Relaxed surfaces of V5O9 (P-1)

Miller indices refer to the conventional cell with roughly a = 5.1 Å, b = 6.2 Å, c = 9.9 Å, alpha = 84.3°, beta = 83.2°, gamma = 77.5°. A slab's termination, or an adsorbate's site, needn't be the most stable one. Unless it was free, the lattice is the bulk crystal's, which may come from another functional.

A (120) slab (72 O and 40 V atoms, net moment 56 μB), relaxed in r2SCAN with the first 46 atoms held:
112
Lattice="9.8717 0 0 0.5908 10.7436 0 0 0 28.0191" pbc="T T F"
O 7.134 7.109 11.589
O 2.13 7.307 11.661
V 4.752 3.527 11.765
O 2.869 10.112 11.823
O 7.992 10.017 11.935
O 7.861 2.049 12.186
V 0.622 6.506 12.153
O 3.078 2.397 12.322
O 3.625 4.987 12.532
O 8.665 5.332 12.636
O 9.213 7.922 12.846
V 1.797 3.814 13.015
O 4.429 8.271 12.982
O 4.299 0.302 13.233
O 9.422 0.208 13.345
V 7.538 6.792 13.403
O 0.289 3.012 13.507
O 5.157 3.21 13.579
O 1.14 5.567 13.745
V 8.423 9.654 13.727
V 3.417 9.836 13.71
V 8.474 1.893 13.854
O 5.896 6.055 13.917
O 6.996 8.477 14.103
V 3.828 1.895 14.165
V 9.475 4.696 14.309
V 4.469 4.878 14.292
O 1.88 8.966 14.274
O 7.145 0.578 14.44
O 2.141 0.776 14.512
V 5.354 7.74 14.617
O 2.88 3.581 14.674
O 8.003 3.486 14.786
O 8.463 6.261 15.037
V 1.224 10.719 15.004
O 3.68 6.61 15.173
O 4.227 9.2 15.383
O 9.267 9.545 15.487
O 9.224 1.391 15.697
O 4.44 1.74 15.833
V 2.399 8.026 15.866
O 4.901 4.515 16.084
O 10.024 4.421 16.196
V 7.55 0.261 16.254
O 0.89 7.225 16.358
O 5.759 7.423 16.43
O 3.294 2.769 7.391
O 3.845 10.725 7.436
O 4.764 8.121 7.944
O 4.672 5.298 7.978
V 2.372 1.438 8.121
O 0.7 0.8 8.534
V 3.011 4.153 8.55
V 4.078 6.693 8.65
V 4.291 9.708 8.8
O 1.349 3.25 8.909
O 2.407 5.981 8.883
V 9.796 2.408 9.518
O 2.814 8.941 9.515
O 2.944 0.815 9.75
O 8.145 1.308 9.798
O 8.541 3.778 9.955
O 3.741 3.996 10.181
V 1.733 10.467 10.187
O 4.383 6.796 10.384
O 9.376 6.666 10.522
O 10.079 9.547 10.523
O 5.089 9.711 10.473
V 7.05 2.623 10.665
V 7.975 5.389 10.852
V 2.801 5.585 10.895
O 0.528 1.41 10.981
O 5.371 1.875 10.975
V 8.562 8.325 11.084
O 6.366 4.35 11.164
V 3.743 8.431 11.33
V 8.78 0.438 11.385
V 3.918 0.652 11.414
O 1.246 4.759 11.413
V 8.384 3.136 16.605
V 3.521 3.351 16.634
O 1.775 9.773 16.606
V 9.15 6.101 16.689
V 4.33 6.207 16.936
O 6.527 10.182 16.855
O 6.93 1.914 17.044
O 1.902 2.378 17.038
V 10.092 8.947 17.124
V 4.917 9.143 17.167
V 5.251 1.166 17.354
O 7.803 4.821 17.546
O 2.813 4.985 17.496
O 3.517 7.866 17.497
O 8.509 7.736 17.635
V 1.288 4.065 17.832
O 9.151 10.536 17.838
O 3.76 0.01 18.065
O 4.157 2.48 18.221
O 9.357 2.974 18.269
V 2.505 1.38 18.501
O 10.078 5.591 18.504
O 1.081 0.539 19.11
O 0.614 8.551 19.136
V 8.601 4.824 19.219
V 8.815 7.839 19.369
O 1.73 2.988 19.485
V 9.881 10.379 19.469
V 9.93 2.351 19.898
O 8.221 9.234 20.041
O 8.129 6.411 20.075
O 9.008 1.019 20.628
O 9.048 3.807 20.583

A (012) slab (54 O and 30 V atoms, net moment 42 μB), relaxed in r2SCAN with the first 46 atoms held:
84
Lattice="5.1222 0 0 1.5184 14.9665 0 0 0 29.3305" pbc="T T F"
O 5.218 5.066 11.887
V 4.527 9.409 11.892
O 3.487 13.968 12.141
O 2.533 6.471 12.245
V 1.89 10.827 12.219
O 4.757 0.34 12.406
V 0.998 3.386 12.357
V 3.444 4.757 12.51
O 5.04 7.788 12.676
O 2.816 9.258 12.71
V 4.412 12.289 12.877
O 1.58 1.74 12.98
V 1.736 13.66 13.029
O 5.324 10.574 13.141
O 4.369 3.078 13.245
V 0.844 6.219 13.168
V 3.329 7.637 13.494
O 2.638 11.979 13.499
O 1.886 4.502 13.737
V 4.932 1.527 13.905
O 4.145 5.813 14.124
O 5.285 13.165 14.162
O 1.834 7.006 14.659
O 2.239 14.613 14.672
O 3.532 0.839 15.207
O 3.911 8.454 15.169
V 2.745 5.126 15.426
O 0.668 2.15 15.594
O 1.435 9.64 15.831
V 5.866 13.982 15.836
O 3.308 3.574 16.086
V 1.71 0.434 16.163
O 3.872 11.045 16.19
V 2.337 7.959 16.301
O 0.974 4.913 16.351
V 4.784 9.33 16.454
O 1.257 12.361 16.62
O 4.155 13.831 16.655
V 4.233 1.895 16.821
O 2.92 6.313 16.924
V 1.557 3.266 16.973
O 0.022 0.181 17.085
V 2.184 10.792 17.112
O 5.708 7.651 17.189
O 2.459 1.586 17.443
V 4.668 12.21 17.439
O 2.698 14.21 7.346
O 3.911 0.396 7.939
O 1.304 1.918 8.372
V 6.352 13.759 8.548
V 3.666 14.953 8.504
O 3.864 3.173 8.71
O 1.409 12.079 8.789
V 4.663 1.725 9.173
O 4.535 13.428 9.257
V 2.295 2.765 9.664
O 2.149 14.798 9.788
V 5.094 11.801 10.053
O 2.962 1.159 10.251
O 0.584 2.337 10.708
O 5.827 10.054 10.722
O 2.546 3.862 11.141
O 3.612 11.201 11.226
V 1.386 0.549 11.511
O 5.965 12.536 11.643
O 3.23 9.083 17.688
V 1.169 6.104 17.819
O 5.583 10.418 18.105
O 5.131 2.791 18.189
O 1.971 4.316 18.622
O 3.368 11.565 18.609
O 4.715 5.494 19.08
V 4.101 9.818 19.277
O 1.924 6.821 19.543
V 5.382 3.887 19.667
O 4.66 8.192 20.074
V 3.014 4.928 20.157
O 2.664 9.54 20.542
O 3.813 3.48 20.62
V 5.53 6.666 20.826
V 2.843 7.86 20.783
O 1.251 4.734 20.959
O 3.766 6.257 21.392
O 1.375 7.41 21.985
